Relaxed surfaces of Pd3Pb3Bi4 (R-3)

Miller indices refer to the conventional cell with roughly a = 12.7 Å, c = 11.7 Å. A slab's termination, or an adsorbate's site, needn't be the most stable one. Unless it was free, the lattice is the bulk crystal's, which may come from another functional.

A (0001) slab (24 Bi, 18 Pb and 18 Pd atoms), relaxed in r2SCAN+rVV10:
60
Lattice="12.8961 0 0 6.448 11.1683 0 0 0 23.7059" pbc="T T F"
Pb 8.276 1.568 7.233
Pb 3.668 3.217 7.233
Pb 7.4 6.384 7.233
Bi 0 0 7.301
Bi 11.859 4.552 7.321
Bi 15.921 7.994 7.321
Bi 10.909 9.791 7.321
Pd 13.763 2.588 8.217
Pd 8.256 9.123 8.217
Pd 16.669 10.625 8.217
Pd 5.525 1.11 8.257
Pd 9.173 4.23 8.257
Pd 4.646 5.829 8.257
Bi 14.663 5.35 8.865
Bi 10.198 6.963 8.865
Bi 13.828 10.023 8.865
Pb 2.738 0.608 9.04
Pb 11.001 2.067 9.04
Bi 6.448 3.723 8.96
Pb 5.606 8.493 9.04
Bi 12.896 7.446 10.98
Bi 5.546 1.086 11.073
Pb 13.82 2.666 11.053
Bi 9.183 4.26 11.073
Bi 4.615 5.822 11.073
Pb 8.295 9.036 11.053
Pb 16.574 10.635 11.053
Pd 14.712 5.349 11.799
Pd 10.172 6.921 11.799
Pd 13.804 10.067 11.799
Pd 2.724 0.525 11.907
Pd 11.08 2.097 11.907
Pd 5.541 8.547 11.907
Bi 8.281 1.623 12.633
Bi 3.713 3.185 12.633
Bi 7.35 6.36 12.633
Bi 0 0 12.726
Pb 11.973 4.78 12.653
Pb 15.666 7.979 12.653
Pb 11.049 9.578 12.653
Bi 6.448 3.723 14.745
Pb 14.791 5.379 14.666
Pb 10.158 6.838 14.666
Pb 13.739 10.12 14.666
Bi 2.698 0.482 14.841
Bi 11.129 2.096 14.841
Bi 5.516 8.59 14.841
Pd 8.25 1.617 15.449
Pd 3.724 3.215 15.449
Pd 7.371 6.336 15.449
Pd 12.029 4.857 15.489
Pd 15.571 7.989 15.489
Pd 11.088 9.491 15.489
Bi 13.933 2.894 16.384
Bi 12.896 7.446 16.405
Bi 8.436 8.823 16.384
Bi 16.319 10.62 16.384
Pb 5.496 1.062 16.473
Pb 9.228 4.229 16.473
Pb 4.62 5.878 16.473

A (01-12) slab (24 Bi, 18 Pb and 18 Pd atoms), relaxed in r2SCAN+rVV10:
60
Lattice="8.3039 0 0 0 12.8961 0 0 0 28.7069" pbc="T T F"
Bi 1.688 0.891 7.44
Pb 5.761 7.38 7.607
Pb 0.51 9.179 7.89
Bi 4.198 2.55 8.013
Pb 7.271 4.488 8.316
Pd 3.2 8.273 8.405
Pd 1.614 3.518 8.561
Bi 3.225 11.006 8.575
Pd 0.572 11.863 9.139
Bi 1.661 6.206 9.216
Bi 6.085 12.754 9.186
Pd 7.505 7.315 9.808
Pb 0.253 1.732 10.173
Pd 5.885 2.586 10.282
Bi 4.834 8.232 10.548
Pb 7.396 10.109 10.76
Bi 3.261 3.786 10.883
Pd 4.621 11.166 11.067
Bi 6.094 5.301 11.258
Pb 1.868 12.031 11.636
Pb 4.563 0.921 12.143
Bi 0.479 7.413 12.36
Pd 1.758 1.828 12.557
Bi 3.002 9.298 12.893
Pb 7.293 2.714 13.012
Pd 0.298 10.235 13.342
Bi 1.584 4.6 13.636
Pb 5.889 11.092 13.67
Pd 7.146 5.52 13.932
Bi 4.425 6.393 14.241
Bi 0.214 0.055 14.466
Pd 5.797 0.928 14.775
Pb 7.053 8.252 15.037
Bi 3.055 1.848 15.071
Pd 4.341 9.109 15.365
Pb 5.65 3.734 15.695
Bi 1.637 10.046 15.814
Pd 2.88 4.62 16.15
Bi 4.159 11.932 16.347
Pb 0.076 5.527 16.563
Pb 2.771 7.314 17.071
Bi 6.849 1.147 17.449
Pd 0.018 8.178 17.64
Bi 1.378 2.662 17.824
Pb 5.547 9.235 17.947
Bi 8.108 11.112 18.159
Pd 7.058 3.862 18.425
Pb 4.385 4.716 18.534
Pd 5.438 12.029 18.899
Bi 2.978 0.242 19.491
Bi 6.858 6.591 19.521
Pd 4.067 7.481 19.568
Pd 3.024 2.93 20.146
Bi 1.414 8.338 20.132
Pd 1.439 11.071 20.301
Pb 5.672 1.96 20.391
Bi 0.44 3.898 20.694
Pb 4.129 10.165 20.817
Pb 7.181 11.964 21.1
Bi 2.951 5.557 21.267

A (2-1-13) slab (32 Bi, 24 Pb and 24 Pd atoms), relaxed in r2SCAN+rVV10:
80
Lattice="8.3039 0 0 -1.7099 19.9662 0 0 0 26.8069" pbc="T T F"
Bi 1.671 15.991 7.226
Bi 4.168 17.672 7.476
Pb -1.066 19.861 7.572
Bi 3.211 1.641 7.873
Pd 1.574 18.784 7.873
Bi 6.372 3.846 8.105
Pd 0.703 2.816 8.252
Pb 0.62 5.695 8.259
Pb 3.437 7.658 8.487
Pb 6.161 9.542 8.642
Pd 6.225 6.69 8.713
Pb 0.644 11.406 8.769
Bi 3.248 13.35 8.873
Pd 3.451 10.525 9.077
Bi 6.055 15.344 9.093
Pd 0.629 14.398 9.254
Pb 0.147 17.33 9.717
Pd 5.806 18.33 9.669
Bi 3.143 19.572 9.981
Bi 7.383 1.505 10.057
Bi 2.147 3.473 10.485
Bi 4.704 5.37 10.558
Pd 1.993 6.383 10.785
Pb 7.631 7.386 10.938
Bi 2.034 9.28 11.037
Pd -0.676 10.228 11.112
Bi 4.928 11.295 11.25
Pb -0.818 13.175 11.276
Pd 4.661 14.199 11.251
Pb 1.947 15.166 11.616
Pb 4.55 17.044 11.791
Pd 1.686 18.106 11.944
Pb -1.096 19.156 12.114
Bi 3.206 1.078 12.484
Pd 0.486 2.129 12.47
Bi 6.117 3.08 12.737
Pb 0.454 5.03 12.965
Pd 5.989 5.947 13.012
Bi 5.87 8.86 13.211
Bi 3.279 7.037 13.283
Bi 3.07 12.806 13.524
Bi 0.478 10.983 13.596
Pd 0.36 13.896 13.795
Pb 5.895 14.813 13.842
Bi 0.232 16.763 14.07
Pd 5.863 17.714 14.337
Bi 3.142 18.766 14.323
Pb 7.444 0.687 14.693
Pd 4.662 1.737 14.863
Pb 1.798 2.799 15.016
Pb 4.402 4.677 15.191
Pb 7.166 6.668 15.531
Pd 1.687 5.644 15.556
Bi 1.42 8.548 15.557
Pd 7.025 9.615 15.695
Bi 4.315 10.564 15.77
Pb 7.021 12.457 15.869
Pd 4.356 13.46 16.022
Bi 1.644 14.473 16.249
Bi 4.202 16.37 16.322
Bi -1.034 18.338 16.75
Bi 3.206 0.271 16.826
Pd 0.543 1.513 17.137
Pb 6.202 2.513 17.09
Pd 5.72 5.445 17.553
Bi 0.294 4.499 17.714
Pd 2.898 9.318 17.73
Bi 3.1 6.493 17.934
Pb 5.704 8.437 18.038
Pd 0.123 13.153 18.093
Pb 0.187 10.301 18.165
Pb 2.911 12.185 18.32
Pb 5.729 14.148 18.548
Pd 5.646 17.027 18.555
Bi -0.024 15.997 18.702
Pd 4.774 1.059 18.934
Bi 3.137 18.202 18.933
Pb 5.705 19.948 19.235
Bi 2.18 2.171 19.331
Bi 4.677 3.852 19.581
